Relaxed structures from a DFT study of interstitial H in amorphous Ga-Zn oxide (Ga:Zn = 1:5)

They can include metastable forms and reference structures, such as a clean host or a free molecule. Learned potentials proposed many of the starting structures, and made any amorphous part.

A periodic cell (Ga12HO78Zn60, charge +1), relaxed in r2SCAN:
151
Lattice="12.428 0 0 0 12.428 0 0 0 12.428" pbc="T T T"
Zn 2.909 1.695 0.067
Zn 4.793 9.396 0.076
O 5.822 7.702 0.157
O 3.169 3.639 0.382
O 0.146 8.072 0.434
O 9.793 3.48 0.644
Zn 5.885 5.682 0.575
Zn 2.676 11.508 0.643
O 0.616 11.622 0.553
O 6.263 3.623 0.658
Zn 6.6 12.166 0.744
Zn 7.544 7.855 1.008
Zn 0.153 9.87 1.101
O 8.71 11.742 1.087
Zn 8.035 2.752 1.185
Zn 9.435 5.391 1.219
O 0.012 4.956 1.342
Zn 1.883 4.62 1.422
Ga 9.258 10.052 1.387
O 7.714 6.018 1.631
O 2.317 6.867 1.618
O 3.838 10.152 1.601
O 2.496 0.773 1.74
Zn 4.703 3.563 1.903
Zn 11.219 3.561 1.993
Zn 0.304 6.846 1.986
Zn 0.594 0.516 2.069
O 10.912 9.93 2.127
Zn 2.92 8.643 2.349
O 8.051 9.156 2.431
O 5.144 5.397 2.473
O 6.309 12.327 2.633
O 12.131 2.131 2.842
Zn 8.312 0.123 2.905
O 1.229 9.57 2.892
O 8.1 2.112 2.984
Zn 4.903 11.014 3.05
Zn 3.455 6.047 3.093
O 10.076 4.7 3.222
O 2.371 4.41 3.305
Zn 6.883 5.583 3.437
H 0.707 8.893 3.353
Zn 3.298 1.059 3.506
O 4.653 2.538 3.555
O 12 7.09 3.694
Ga 11.129 10.812 3.711
Zn 6.323 1.628 3.833
O 0.112 12.03 3.777
Zn 0.902 3.238 3.994
O 3.555 7.759 3.959
O 9.751 12.001 4.028
Zn 11.065 1.078 4.143
Ga 7.612 9.047 4.152
O 3.576 11.758 4.244
Zn 8.926 3.362 4.283
Zn 1.791 11.074 4.307
Ga 11.109 5.65 4.424
O 5.963 9.901 4.369
O 6.997 7.296 4.452
Zn 3.486 3.575 4.782
Zn 5.237 8.07 4.848
O 2.152 2.009 4.853
O 7.457 4.423 4.907
O 12.289 4.401 5.218
O 11.194 9.855 5.249
O 6.962 0.69 5.392
O 10.069 2.125 5.401
Zn 11.878 8.085 5.424
Zn 6.279 11.402 5.541
Zn 2.587 8.09 5.618
O 8.518 9.123 5.745
O 10.366 6.653 5.849
O 1.826 9.85 5.79
Zn 8.435 7.051 5.912
Zn 8.647 1.005 6.289
O 1.002 7.243 6.288
O 2.99 4.514 6.364
Zn 1.217 5.263 6.441
Zn 11.399 3.111 6.519
Ga 9.823 10.211 6.464
Zn 1.995 1.471 6.649
O 4.322 7.839 6.554
Zn 7.117 4.341 6.782
O 7.26 6.402 7.275
O 5.922 10.772 7.294
O 8.986 11.673 7.27
O 10.07 4.193 7.417
Zn 5.161 6.37 7.419
Ga 1.877 10.61 7.401
O 1.155 12.269 7.354
O 7.766 2.54 7.635
O 0.551 2.61 7.651
Zn 10.684 5.953 7.749
Zn 4.938 9.202 7.831
O 3.594 1.489 7.94
Zn 3.751 3.63 7.913
O 5.454 4.551 7.932
O 10.809 9.539 7.893
Zn 4.577 12.163 8
Zn 0.786 7.505 8.217
Zn 12.275 0.905 8.35
O 0.208 5.697 8.261
O 3.479 10.539 8.345
O 10.395 1.493 8.421
Ga 9.347 2.997 8.55
Zn 7.399 11.049 8.584
Zn 6.519 1.772 8.821
O 1.18 9.329 8.771
O 9.472 6.769 9.014
Ga 7.415 7.239 8.955
O 5.479 7.696 8.987
Zn 9.902 12.203 9.062
Zn 0.628 3.964 9.178
O 5.996 0.028 9.332
Zn 9.744 8.646 9.304
O 7.842 9.072 9.297
Ga 11.965 10.083 9.273
Zn 2.624 1.648 9.575
O 2.632 3.716 9.573
O 11.873 11.855 9.643
Zn 6.001 4.719 9.881
O 5.71 2.863 10.135
Zn 2.82 9.851 10.096
O 9.086 3.547 10.283
O 8.623 11.511 10.254
O 7.273 6.044 10.383
Zn 9.151 5.535 10.549
O 11.204 9.032 10.506
O 11.911 3.754 10.713
Zn 4.964 7.329 10.801
Zn 4.998 11.991 10.928
O 1.634 1.348 11.075
Zn 7.791 9.915 11.116
Ga 3.029 4.62 11.159
O 4.66 5.445 11.216
O 1.592 5.754 11.348
O 3.369 8.437 11.275
O 3.269 11.26 11.267
Zn 0.059 0.265 11.399
Ga 10.453 2.888 11.381
O 10.747 1.121 11.665
Zn 9.066 0.219 11.793
Ga 6 2.299 11.816
Zn 12.177 5.296 11.817
O 6.19 10.681 11.938
O 10.337 6.103 12.033
Zn 10.777 7.99 12.017
Zn 1.969 7.468 12.154
O 4.768 1.023 12.268
O 7.529 1.347 12.277
O 8.971 8.889 12.379

A periodic cell (Ga12HO78Zn60, charge +1), relaxed in HSE06:
151
Lattice="12.428 0 0 0 12.428 0 0 0 12.428" pbc="T T T"
Zn 2.904 1.703 0.066
Zn 4.783 9.409 0.068
O 5.822 7.712 0.153
O 3.162 3.645 0.377
O 0.142 8.081 0.435
O 9.793 3.48 0.638
Zn 5.889 5.691 0.58
O 0.614 11.615 0.552
O 6.263 3.623 0.666
Zn 2.676 11.506 0.651
Zn 6.619 12.164 0.751
Zn 7.541 7.862 1.006
Zn 0.14 9.873 1.123
O 8.721 11.742 1.093
Zn 8.036 2.75 1.184
Zn 9.438 5.393 1.215
O 0.011 4.954 1.345
Zn 1.888 4.641 1.419
Ga 9.256 10.053 1.397
O 7.72 6.026 1.628
O 2.312 6.867 1.619
O 3.837 10.14 1.608
O 2.491 0.775 1.734
Zn 4.706 3.567 1.911
Zn 11.217 3.558 1.989
Zn 0.3 6.846 1.978
Zn 0.595 0.512 2.069
O 10.903 9.933 2.142
Zn 2.913 8.642 2.365
O 8.051 9.159 2.433
O 5.144 5.4 2.471
O 6.313 12.319 2.635
O 12.13 2.131 2.839
Zn 8.318 0.128 2.907
O 1.218 9.557 2.901
O 8.1 2.112 2.984
Zn 3.458 6.053 3.088
Zn 4.902 11.013 3.054
O 10.08 4.699 3.218
O 2.379 4.411 3.298
Zn 6.884 5.594 3.435
H 0.696 8.88 3.352
Zn 3.292 1.064 3.502
O 4.657 2.532 3.555
O 11.99 7.086 3.687
Ga 11.131 10.813 3.721
Zn 6.324 1.613 3.833
O 0.112 12.023 3.773
Zn 0.907 3.24 3.985
O 3.555 7.756 3.964
O 9.757 11.998 4.026
Zn 11.063 1.075 4.134
Ga 7.609 9.042 4.147
O 3.568 11.761 4.231
Zn 8.923 3.364 4.281
Zn 1.789 11.068 4.318
Ga 11.109 5.646 4.417
O 5.974 9.906 4.372
O 6.99 7.302 4.453
Zn 3.477 3.565 4.777
O 2.146 2.009 4.853
O 7.463 4.434 4.91
Zn 5.232 8.09 4.85
O 12.288 4.403 5.209
O 11.196 9.856 5.254
O 6.976 0.682 5.389
O 10.075 2.125 5.395
Zn 11.861 8.074 5.413
Zn 2.591 8.096 5.624
Zn 6.298 11.395 5.558
O 8.529 9.122 5.726
O 10.36 6.643 5.838
O 1.844 9.857 5.805
Zn 8.426 7.054 5.909
Zn 8.656 1.004 6.291
O 1 7.251 6.284
O 2.982 4.511 6.358
Zn 1.213 5.27 6.432
Zn 11.4 3.115 6.513
Ga 9.822 10.207 6.46
O 4.326 7.843 6.556
Zn 1.991 1.476 6.654
Zn 7.115 4.338 6.784
O 7.263 6.409 7.283
O 5.916 10.771 7.302
O 8.981 11.659 7.265
O 1.152 12.266 7.348
O 10.078 4.181 7.426
Zn 5.18 6.386 7.429
Ga 1.873 10.613 7.411
O 7.767 2.541 7.643
O 0.546 2.603 7.659
Zn 10.681 5.943 7.739
Zn 4.928 9.203 7.835
O 3.593 1.494 7.934
Zn 3.747 3.643 7.906
O 5.452 4.556 7.929
O 10.804 9.548 7.892
Zn 4.571 12.16 8.01
Zn 0.795 7.509 8.207
Zn 12.261 0.892 8.333
O 0.21 5.703 8.255
O 10.381 1.474 8.398
O 3.471 10.54 8.353
Ga 9.352 2.983 8.545
Zn 7.395 11.048 8.587
Zn 6.516 1.78 8.835
O 1.173 9.337 8.772
O 9.47 6.762 9.003
Ga 7.415 7.24 8.963
O 5.483 7.701 8.995
Zn 9.904 12.183 9.053
Zn 0.622 3.973 9.176
O 5.989 0.032 9.328
Zn 9.745 8.633 9.285
O 7.846 9.068 9.306
Ga 11.958 10.076 9.273
Zn 2.623 1.677 9.568
O 2.634 3.728 9.574
O 11.868 11.843 9.638
Zn 5.991 4.727 9.879
Zn 2.818 9.856 10.105
O 5.731 2.871 10.151
O 9.106 3.541 10.272
O 8.62 11.519 10.255
O 7.278 6.042 10.379
Zn 9.153 5.53 10.537
O 11.204 9.011 10.49
O 11.917 3.745 10.72
Zn 4.954 7.328 10.807
Zn 5.017 11.996 10.946
O 1.646 1.324 11.066
Zn 7.803 9.921 11.119
Ga 3.028 4.623 11.162
O 4.655 5.446 11.214
O 3.358 8.431 11.27
O 3.3 11.235 11.291
Zn 0.06 0.26 11.396
Ga 10.457 2.888 11.38
O 1.591 5.749 11.353
O 10.747 1.124 11.657
Zn 9.068 0.221 11.798
Ga 6.002 2.304 11.828
Zn 12.174 5.286 11.822
O 6.201 10.683 11.948
O 10.335 6.103 12.028
Zn 10.776 7.99 12.012
Zn 1.959 7.463 12.153
O 4.765 1.039 12.261
O 7.527 1.346 12.282
O 8.979 8.899 12.389

A periodic cell (Ga12HO78Zn60, charge -1), relaxed in r2SCAN:
151
Lattice="12.428 0 0 0 12.428 0 0 0 12.428" pbc="T T T"
Zn 2.89 1.672 0.099
O 5.829 7.671 0.185
Zn 4.767 9.337 0.17
O 3.12 3.622 0.379
O 0.184 8.176 0.395
O 9.751 3.62 0.614
Zn 5.854 5.645 0.591
O 0.592 11.611 0.605
O 6.172 3.596 0.727
Zn 2.643 11.457 0.679
Zn 6.541 12.181 0.761
Zn 9.593 5.672 1.147
Zn 7.554 7.783 1.06
O 8.661 11.731 1.077
Zn 8.021 2.892 1.204
O 12.396 4.93 1.219
Zn 0.189 9.86 1.344
Zn 1.847 4.738 1.379
Ga 9.217 10.037 1.387
O 7.708 5.903 1.563
O 2.251 6.843 1.632
H 10.427 7.05 1.617
O 3.766 10.086 1.665
O 2.52 0.74 1.779
Zn 12.418 6.849 1.847
Zn 4.589 3.57 1.97
Zn 11.159 3.626 1.99
Zn 0.602 0.54 2.06
O 10.85 10.052 2.162
O 8.027 9.142 2.448
O 5.115 5.396 2.498
Zn 2.666 8.645 2.459
O 6.287 12.301 2.664
Zn 8.32 0.154 2.848
O 12.168 2.185 2.763
O 8.092 2.125 2.979
Zn 3.418 6.076 3.085
O 1.078 9.54 3.136
Zn 4.89 10.962 3.063
O 2.445 4.344 3.228
O 10.098 4.577 3.355
Zn 6.902 5.5 3.383
Zn 3.309 1.041 3.548
O 4.678 2.51 3.626
O 12.153 6.87 3.689
Ga 11.115 10.882 3.764
O 0.098 12.105 3.808
Zn 6.358 1.602 3.877
Zn 0.925 3.28 3.952
O 3.532 7.764 3.984
Zn 11.176 1.168 4.114
O 9.718 12.073 4.094
Ga 7.648 8.988 4.181
Zn 1.812 11.03 4.264
O 3.601 11.741 4.291
Zn 8.918 3.325 4.362
O 6.98 7.239 4.373
O 5.995 9.86 4.385
Ga 11.107 5.627 4.487
Zn 0.169 8.438 4.676
Zn 3.481 3.574 4.801
Zn 5.25 8.014 4.782
O 2.139 2.012 4.861
O 7.413 4.397 4.932
O 11.279 9.799 5.205
O 12.332 4.357 5.25
O 7.102 0.603 5.383
O 10.115 2.053 5.413
Zn 6.279 11.374 5.528
Zn 2.693 8.15 5.72
O 10.2 6.474 5.828
Zn 8.342 6.839 5.83
O 8.553 8.969 5.765
O 1.849 9.894 5.855
Zn 8.959 0.495 5.953
O 1.034 7.317 6.141
O 2.961 4.56 6.342
Zn 1.198 5.371 6.402
Zn 11.417 3.095 6.513
O 4.412 7.893 6.549
Ga 9.988 9.838 6.509
Zn 1.943 1.467 6.651
Zn 7 4.317 6.811
O 7.133 6.374 7.243
O 5.944 10.813 7.312
O 9.203 11.379 7.259
O 1.118 12.292 7.41
O 10.107 4.09 7.487
Zn 5.082 6.376 7.455
Ga 1.856 10.645 7.476
O 0.533 2.584 7.692
Zn 10.598 5.907 7.661
O 7.592 2.679 7.757
Zn 3.645 3.641 7.905
Zn 0.297 7.756 7.857
Zn 4.957 9.24 7.86
O 11.054 9.153 7.923
O 3.544 1.499 7.954
O 5.325 4.567 7.978
Zn 4.556 12.189 8.034
O 0.124 5.796 8.154
Zn 12.204 0.912 8.386
O 10.296 1.381 8.369
O 3.49 10.553 8.373
Ga 9.262 2.891 8.517
Zn 7.405 11.001 8.599
O 1.173 9.391 8.833
Zn 6.437 1.775 8.894
O 9.354 6.747 8.891
Ga 7.379 7.225 8.906
O 5.458 7.729 9.01
Zn 0.545 4.072 9.09
Zn 9.875 12.104 9.061
O 7.857 9.057 9.3
O 5.95 0.018 9.381
Zn 9.751 8.527 9.406
Ga 11.969 10.053 9.404
Zn 2.528 1.684 9.577
O 2.548 3.735 9.565
O 11.82 11.839 9.674
Zn 5.938 4.682 9.889
Zn 2.796 9.812 10.123
O 5.578 2.844 10.214
O 9.045 3.461 10.264
O 7.223 6.011 10.327
O 8.545 11.526 10.262
Zn 9.091 5.45 10.413
O 11.03 9.181 10.645
O 11.919 3.669 10.655
Zn 4.976 7.318 10.825
Zn 4.942 11.946 10.96
O 1.615 1.305 11.111
Zn 7.743 9.901 11.136
Ga 3.001 4.604 11.159
O 4.628 5.441 11.236
O 3.39 8.426 11.31
O 3.207 11.242 11.289
Ga 10.426 2.921 11.394
O 1.594 5.765 11.36
Zn 0.013 0.263 11.457
O 10.708 1.142 11.716
Zn 12.168 5.281 11.68
O 10.383 6.097 11.675
Zn 9.014 0.254 11.795
Ga 5.947 2.283 11.882
O 6.138 10.654 11.979
Zn 10.749 7.963 12.12
Zn 1.966 7.48 12.188
O 4.757 0.962 12.332
O 7.509 1.385 12.332
O 8.894 8.876 12.393

A periodic cell (Ga12HO78Zn60, charge -1), relaxed in HSE06:
151
Lattice="12.428 0 0 0 12.428 0 0 0 12.428" pbc="T T T"
Zn 2.885 1.681 0.094
O 5.828 7.681 0.181
Zn 4.761 9.347 0.162
O 3.113 3.63 0.373
O 0.186 8.182 0.403
O 9.758 3.606 0.609
Zn 5.862 5.655 0.596
O 0.592 11.605 0.605
O 6.179 3.598 0.73
Zn 2.644 11.458 0.681
Zn 6.549 12.184 0.764
Zn 9.586 5.668 1.138
Zn 7.551 7.795 1.055
O 8.668 11.73 1.082
Zn 8.026 2.882 1.2
O 12.396 4.932 1.227
Zn 1.851 4.755 1.378
Zn 0.177 9.863 1.356
Ga 9.217 10.037 1.393
O 7.71 5.918 1.566
O 2.257 6.846 1.63
H 10.413 7.078 1.607
O 3.765 10.081 1.667
O 2.516 0.744 1.77
Zn 12.41 6.849 1.85
Zn 4.598 3.574 1.973
Zn 11.159 3.624 1.988
Zn 0.606 0.534 2.061
O 10.842 10.059 2.173
O 5.118 5.397 2.495
Zn 2.668 8.644 2.47
O 8.028 9.146 2.451
O 6.288 12.295 2.663
O 12.167 2.184 2.761
Zn 8.319 0.152 2.852
O 8.092 2.121 2.977
Zn 3.424 6.082 3.076
O 1.078 9.533 3.141
Zn 4.886 10.961 3.067
O 2.446 4.352 3.228
O 10.096 4.574 3.349
Zn 6.9 5.512 3.388
Zn 3.303 1.044 3.543
O 4.678 2.504 3.622
O 12.122 6.874 3.688
Ga 11.117 10.884 3.77
O 0.096 12.101 3.804
Zn 6.357 1.592 3.874
Zn 0.927 3.282 3.946
O 3.541 7.762 3.986
Zn 11.169 1.164 4.099
O 9.725 12.074 4.092
Ga 7.648 8.984 4.176
Zn 1.806 11.022 4.275
O 3.592 11.743 4.279
Zn 8.913 3.326 4.356
O 6.978 7.245 4.381
O 6.007 9.865 4.386
Ga 11.096 5.623 4.484
Zn 0.158 8.433 4.673
Zn 3.47 3.565 4.793
Zn 5.25 8.035 4.791
O 2.132 2.011 4.859
O 7.404 4.389 4.93
O 12.327 4.36 5.24
O 11.28 9.807 5.209
O 7.11 0.595 5.377
O 10.123 2.056 5.407
Zn 6.292 11.366 5.545
Zn 2.699 8.152 5.716
O 8.566 8.975 5.748
O 10.186 6.452 5.827
Zn 8.337 6.86 5.842
Zn 8.966 0.499 5.949
O 1.864 9.895 5.867
O 1.039 7.322 6.133
O 2.953 4.552 6.336
Zn 1.194 5.374 6.39
Zn 11.421 3.099 6.508
Ga 9.991 9.841 6.508
O 4.414 7.894 6.553
Zn 1.943 1.47 6.654
Zn 7 4.315 6.812
O 7.141 6.377 7.257
O 5.939 10.809 7.32
O 9.2 11.371 7.256
O 1.116 12.285 7.4
O 10.133 4.078 7.514
Zn 5.102 6.39 7.469
Ga 1.853 10.645 7.481
O 0.533 2.575 7.698
Zn 10.595 5.901 7.658
O 7.598 2.684 7.767
O 3.542 1.503 7.949
Zn 3.641 3.654 7.902
Zn 0.327 7.752 7.86
Zn 4.947 9.239 7.863
O 11.048 9.152 7.92
O 5.324 4.571 7.974
Zn 4.549 12.185 8.044
O 0.129 5.802 8.148
Zn 12.191 0.895 8.361
O 10.287 1.366 8.353
O 3.482 10.553 8.377
Ga 9.269 2.88 8.516
Zn 7.406 10.996 8.598
O 1.168 9.393 8.831
Zn 6.436 1.786 8.906
O 9.353 6.738 8.893
Ga 7.382 7.222 8.922
O 5.464 7.732 9.018
Zn 0.535 4.074 9.088
Zn 9.879 12.092 9.057
O 7.859 9.052 9.307
O 5.944 0.025 9.375
Zn 9.751 8.518 9.394
Ga 11.961 10.037 9.399
Zn 2.518 1.713 9.568
O 2.549 3.748 9.566
O 11.817 11.819 9.663
Zn 5.926 4.689 9.887
Zn 2.795 9.819 10.13
O 5.592 2.85 10.228
O 9.061 3.45 10.259
O 7.226 6.004 10.329
O 8.544 11.532 10.259
Zn 9.093 5.439 10.408
O 11.038 9.153 10.634
O 11.922 3.667 10.66
Zn 4.961 7.317 10.83
Zn 4.954 11.956 10.972
O 1.621 1.292 11.101
Zn 7.75 9.91 11.138
Ga 2.996 4.609 11.161
O 4.62 5.442 11.232
O 3.38 8.427 11.308
O 3.223 11.236 11.298
Ga 10.432 2.913 11.391
O 1.59 5.762 11.363
Zn 0.017 0.253 11.45
O 10.71 1.137 11.7
Zn 12.164 5.27 11.693
O 10.379 6.091 11.678
Zn 9.016 0.252 11.801
Ga 5.949 2.288 11.891
O 6.143 10.659 11.984
Zn 10.749 7.956 12.126
Zn 1.956 7.476 12.186
O 4.757 0.976 12.33
O 7.506 1.383 12.332
O 8.898 8.89 12.398

A periodic cell (Ga12HO78Zn60, charge +1), relaxed in r2SCAN:
151
Lattice="12.428 0 0 0 12.428 0 0 0 12.428" pbc="T T T"
Zn 2.93 1.628 0.067
Zn 4.768 9.369 0.126
O 5.803 7.681 0.185
O 3.192 3.57 0.371
O 0.142 8.116 0.43
O 9.799 3.466 0.614
Zn 5.871 5.653 0.572
O 0.596 11.569 0.576
O 6.253 3.599 0.681
Zn 2.657 11.447 0.655
Zn 6.549 12.175 0.744
Zn 7.522 7.836 1.02
O 8.733 11.743 1.091
Zn 8.035 2.752 1.181
Zn 9.406 5.368 1.171
Zn 1.885 4.615 1.344
Zn 0.198 9.841 1.334
O 12.426 4.962 1.387
Ga 9.238 10.041 1.383
O 7.705 5.993 1.626
O 2.519 0.724 1.75
O 2.295 6.929 1.675
O 3.814 10.123 1.653
Zn 4.682 3.535 1.927
Zn 0.335 6.842 1.912
Zn 0.608 0.521 2.018
Zn 11.18 3.576 2.006
O 10.851 9.874 2.213
O 8.066 9.12 2.446
O 5.138 5.372 2.468
Zn 2.79 8.711 2.505
O 6.312 12.309 2.645
O 12.191 2.163 2.757
Zn 8.315 0.136 2.873
O 8.092 2.116 2.985
Zn 3.469 6.074 3.071
O 1.11 9.502 3.114
Zn 4.909 11.001 3.071
O 2.418 4.402 3.23
O 10.02 4.67 3.226
H 10.948 7.764 3.263
Zn 6.871 5.532 3.424
Zn 3.297 1.054 3.517
O 11.662 7.151 3.508
O 4.681 2.513 3.596
Ga 11.102 10.876 3.733
O 0.104 12.069 3.756
Zn 6.345 1.588 3.879
Zn 0.928 3.292 3.925
O 3.561 7.742 4.013
Zn 11.199 1.143 4.107
O 9.739 12.079 4.083
Ga 7.635 9.008 4.17
Zn 1.825 11.05 4.238
Zn 8.886 3.321 4.341
O 3.595 11.761 4.282
O 6.968 7.263 4.411
O 5.998 9.891 4.384
Ga 10.961 5.616 4.502
Zn 0.303 8.614 4.745
O 2.132 2.034 4.824
Zn 3.487 3.587 4.765
Zn 5.254 8.066 4.832
O 7.449 4.441 4.948
O 12.282 4.449 5.133
O 11.257 9.798 5.176
O 7.134 0.61 5.367
O 10.137 2.095 5.362
Zn 6.335 11.375 5.557
Zn 2.716 8.064 5.763
O 8.546 9.006 5.753
O 1.837 9.833 5.806
O 10.18 6.516 5.852
Zn 8.314 6.903 5.871
Zn 8.981 0.543 5.966
O 0.983 7.264 5.987
O 2.951 4.544 6.322
Zn 1.192 5.321 6.392
Zn 11.426 3.12 6.482
Ga 9.981 9.877 6.492
Zn 1.989 1.495 6.622
O 4.423 7.897 6.598
Zn 7.038 4.331 6.828
O 7.207 6.373 7.328
O 5.981 10.811 7.327
O 9.231 11.418 7.253
O 1.135 12.293 7.296
O 10.108 4.116 7.439
Ga 1.885 10.651 7.409
Zn 5.145 6.399 7.498
O 0.542 2.627 7.638
Zn 10.588 5.919 7.703
O 7.626 2.685 7.751
Zn 0.291 7.749 7.755
O 3.56 1.519 7.937
Zn 3.667 3.669 7.897
O 11.066 9.145 7.87
Zn 4.997 9.252 7.895
O 5.353 4.581 7.983
Zn 4.58 12.205 8.025
O 0.153 5.803 8.104
Zn 12.235 0.911 8.29
O 3.502 10.576 8.331
O 10.336 1.421 8.353
Ga 9.289 2.927 8.508
Zn 7.439 11.037 8.603
O 1.204 9.368 8.738
Zn 6.452 1.795 8.875
O 9.452 6.727 9.045
Ga 7.424 7.216 8.994
O 5.504 7.74 9.045
Zn 0.553 4.082 9.091
Zn 9.922 12.145 9.06
O 7.896 9.049 9.303
Ga 12.017 10.055 9.32
O 5.976 0.037 9.37
Zn 9.78 8.579 9.359
Zn 2.56 1.698 9.561
O 2.546 3.761 9.557
O 11.883 11.839 9.594
Zn 5.971 4.69 9.9
Zn 2.805 9.823 10.074
O 5.57 2.852 10.195
O 8.595 11.511 10.239
O 9.096 3.494 10.266
O 7.262 5.999 10.41
Zn 9.142 5.465 10.547
O 11.102 9.2 10.592
O 11.911 3.776 10.676
Zn 4.95 7.322 10.829
Zn 4.978 11.945 10.939
O 1.638 1.304 11.086
Zn 7.78 9.9 11.121
Ga 3.033 4.575 11.161
O 4.639 5.443 11.235
Ga 10.473 2.864 11.346
O 3.363 8.433 11.282
O 3.254 11.216 11.277
Zn 0.064 0.208 11.396
O 10.756 1.092 11.628
O 1.616 5.686 11.558
Zn 9.053 0.221 11.783
Ga 5.973 2.275 11.846
Zn 12.156 5.27 11.841
O 10.339 6.112 12.022
Zn 10.783 8.006 12.027
O 6.183 10.647 11.964
Zn 1.988 7.482 12.183
O 4.8 0.948 12.329
O 7.526 1.34 12.279
O 8.949 8.868 12.391

A periodic cell (Ga12HO78Zn60, charge +1), relaxed in HSE06:
151
Lattice="12.428 0 0 0 12.428 0 0 0 12.428" pbc="T T T"
Zn 2.928 1.639 0.067
Zn 4.763 9.379 0.12
O 5.806 7.69 0.18
O 3.185 3.579 0.367
O 0.138 8.124 0.437
O 9.801 3.466 0.611
Zn 5.876 5.661 0.576
O 0.596 11.564 0.576
O 6.254 3.598 0.689
Zn 2.658 11.447 0.657
Zn 6.556 12.18 0.748
Zn 7.523 7.842 1.019
O 8.739 11.741 1.097
Zn 8.037 2.748 1.181
Zn 9.412 5.369 1.172
Zn 1.894 4.646 1.342
Zn 0.184 9.846 1.348
O -0.001 4.966 1.389
Ga 9.235 10.043 1.392
O 7.713 6 1.624
O 2.518 0.726 1.743
O 2.29 6.922 1.674
O 3.811 10.113 1.655
Zn 4.685 3.54 1.935
Zn 0.328 6.848 1.912
Zn 0.613 0.519 2.018
Zn 11.184 3.577 2
O 10.843 9.882 2.224
O 8.067 9.121 2.449
O 5.14 5.375 2.465
Zn 2.786 8.706 2.51
O 6.313 12.302 2.646
O 12.19 2.164 2.755
Zn 8.315 0.138 2.875
O 8.092 2.114 2.984
Zn 3.474 6.079 3.067
O 1.107 9.491 3.12
Zn 4.906 10.997 3.073
O 2.425 4.406 3.227
O 10.027 4.668 3.222
H 10.944 7.759 3.274
Zn 6.872 5.541 3.423
Zn 3.294 1.055 3.515
O 11.654 7.147 3.51
O 4.683 2.506 3.596
Ga 11.104 10.879 3.738
O 0.102 12.065 3.748
Zn 6.346 1.577 3.876
Zn 0.934 3.294 3.917
O 3.57 7.743 4.01
Zn 11.192 1.141 4.09
O 9.746 12.08 4.079
Ga 7.635 9.001 4.165
Zn 1.818 11.043 4.245
Zn 8.883 3.322 4.336
O 3.586 11.759 4.27
O 6.965 7.268 4.413
O 6.011 9.894 4.385
Ga 10.961 5.611 4.497
O 2.126 2.032 4.823
Zn 3.477 3.576 4.761
Zn 5.255 8.082 4.836
Zn 0.296 8.616 4.754
O 7.446 4.44 4.947
O 12.281 4.45 5.127
O 11.26 9.81 5.181
O 7.143 0.601 5.362
O 10.146 2.097 5.356
Zn 6.348 11.367 5.571
O 8.561 9.005 5.734
O 10.169 6.494 5.844
Zn 2.723 8.072 5.753
O 1.838 9.833 5.815
Zn 8.308 6.91 5.873
Zn 8.988 0.546 5.962
O 0.993 7.271 5.991
O 2.943 4.537 6.318
Zn 1.189 5.327 6.383
Zn 11.428 3.122 6.48
Ga 9.982 9.877 6.488
Zn 1.983 1.497 6.627
O 4.424 7.897 6.595
Zn 7.036 4.329 6.829
O 9.228 11.408 7.248
O 7.209 6.378 7.335
O 5.975 10.807 7.333
O 1.13 12.285 7.29
Ga 1.878 10.65 7.413
O 10.127 4.105 7.459
Zn 5.16 6.412 7.509
O 0.539 2.617 7.648
Zn 10.585 5.912 7.696
O 7.628 2.692 7.764
Zn 0.322 7.746 7.767
O 3.557 1.521 7.932
Zn 3.662 3.681 7.895
O 11.062 9.146 7.864
Zn 4.987 9.249 7.893
O 5.35 4.585 7.981
Zn 4.571 12.2 8.032
O 0.154 5.808 8.103
Zn 12.22 0.896 8.273
O 10.322 1.407 8.335
O 3.491 10.572 8.332
Ga 9.293 2.918 8.508
Zn 7.434 11.031 8.606
O 1.196 9.373 8.739
Zn 6.448 1.804 8.888
O 9.447 6.72 9.037
Ga 7.423 7.214 9.002
Zn 0.545 4.085 9.092
O 5.506 7.744 9.05
Zn 9.921 12.134 9.053
Zn 9.779 8.567 9.339
O 7.896 9.044 9.311
Ga 12.006 10.045 9.313
O 5.968 0.041 9.362
Zn 2.554 1.726 9.556
O 2.547 3.773 9.56
O 11.876 11.824 9.588
Zn 5.96 4.696 9.898
Zn 2.806 9.828 10.08
O 5.584 2.857 10.211
O 8.592 11.517 10.237
O 9.112 3.489 10.26
O 7.263 5.997 10.407
Zn 9.141 5.462 10.54
O 11.105 9.172 10.573
O 11.914 3.77 10.685
Zn 4.942 7.321 10.833
Zn 4.994 11.951 10.952
O 1.649 1.287 11.079
Zn 7.791 9.905 11.125
Ga 3.03 4.582 11.164
O 4.633 5.444 11.233
Ga 10.475 2.863 11.347
O 3.355 8.429 11.279
O 3.275 11.204 11.288
Zn 0.065 0.206 11.393
O 10.755 1.094 11.619
O 1.613 5.686 11.557
Zn 9.055 0.221 11.788
Zn 12.153 5.263 11.847
Ga 5.975 2.28 11.858
O 10.337 6.113 12.021
Zn 10.782 8.007 12.027
O 6.191 10.651 11.97
Zn 1.976 7.48 12.179
O 4.801 0.96 12.328
O 7.525 1.341 12.282
O 8.957 8.879 12.401
